Relaxed structures: InAs0.4375P0.5625/In0.5Al0.5As0.75P0.25 on InP(001)

Each layer is strained to the substrate's lattice, and an alloy is one quasirandom cell.

A superlattice of the two layers (Al12As28In36P20), relaxed in r2SCAN:
96
Lattice="8.3226 0 0 0 8.3226 0 0 0 35.4295" pbc="T T T"
In 4.178 4.188 0.81
In 8.302 4.181 0.827
In 4.204 8.293 0.784
In 8.271 8.302 0.763
P 2.086 4.172 2.284
P 6.233 4.185 2.31
As 2.074 8.314 2.291
P 6.241 8.296 2.298
In 6.209 2.077 3.741
In 2.115 2.124 3.802
In 2.079 6.201 3.836
In 6.24 6.243 3.806
P 4.185 2.087 5.286
As 8.301 2.087 5.308
P 4.174 6.236 5.294
P 8.306 6.234 5.296
In 4.2 0.001 6.763
In 4.207 4.161 6.775
In 8.275 4.211 6.83
In 8.282 8.272 6.818
As 2.095 4.178 8.325
P 6.224 4.178 8.323
As 2.096 8.306 8.32
P 6.224 8.306 8.318
In 6.242 2.084 9.775
In 6.199 6.239 9.827
In 2.077 2.077 9.869
In 2.127 6.245 9.92
As 4.188 2.09 11.39
As 8.293 2.083 11.403
P 4.192 6.234 11.392
As 8.297 6.243 11.406
In 4.169 4.207 12.929
In 4.211 8.279 12.894
In 8.271 0.003 12.982
In 8.32 4.162 12.986
P 2.103 4.179 14.437
P 6.224 4.17 14.43
As 2.117 8.31 14.456
P 6.203 8.316 14.47
In 6.173 2.101 15.912
In 6.222 6.224 15.929
In 2.159 2.132 15.952
In 2.105 6.196 15.999
As 8.314 2.075 17.409
P 8.297 6.245 17.399
P 4.18 2.177 17.513
P 4.194 6.149 17.482
Al 4.191 4.178 18.828
In 8.295 4.207 18.908
In 4.209 8.31 18.892
In 8.27 8.274 18.929
As 2.211 4.257 20.29
As 6.111 4.161 20.37
As 2.09 8.235 20.421
P 6.228 8.322 20.472
Al 6.206 2.061 21.727
Al 6.203 6.26 21.715
In 2.131 2.124 21.827
Al 2.131 6.208 21.777
As 8.304 6.133 23.03
As 8.189 2.182 23.161
As 4.194 6.248 23.167
As 4.316 2.071 23.303
Al 4.254 4.205 24.576
Al 8.232 4.2 24.551
Al 4.248 8.275 24.601
In 8.251 8.28 24.561
As 2.075 4.175 25.795
P 6.25 4.287 25.923
As 2.186 8.312 25.919
P 6.142 8.203 26.035
In 6.206 2.114 27.336
In 2.121 2.118 27.415
Al 6.253 6.213 27.367
In 2.072 6.208 27.454
P 8.184 6.246 28.757
As 8.298 2.069 28.879
As 4.3 6.128 28.878
As 4.191 2.186 29.009
In 8.261 4.236 30.326
Al 4.21 4.203 30.398
In 8.224 8.239 30.357
In 4.243 8.277 30.4
As 2.155 4.291 31.755
As 2.06 8.201 31.836
As 6.156 4.17 31.906
P 6.248 8.31 31.988
In 2.082 2.103 33.225
Al 6.234 2.053 33.239
Al 2.085 6.226 33.265
Al 6.231 6.265 33.254
As 4.162 6.236 34.604
As 8.315 6.217 34.595
As 4.259 2.083 34.685
As 8.219 2.102 34.671
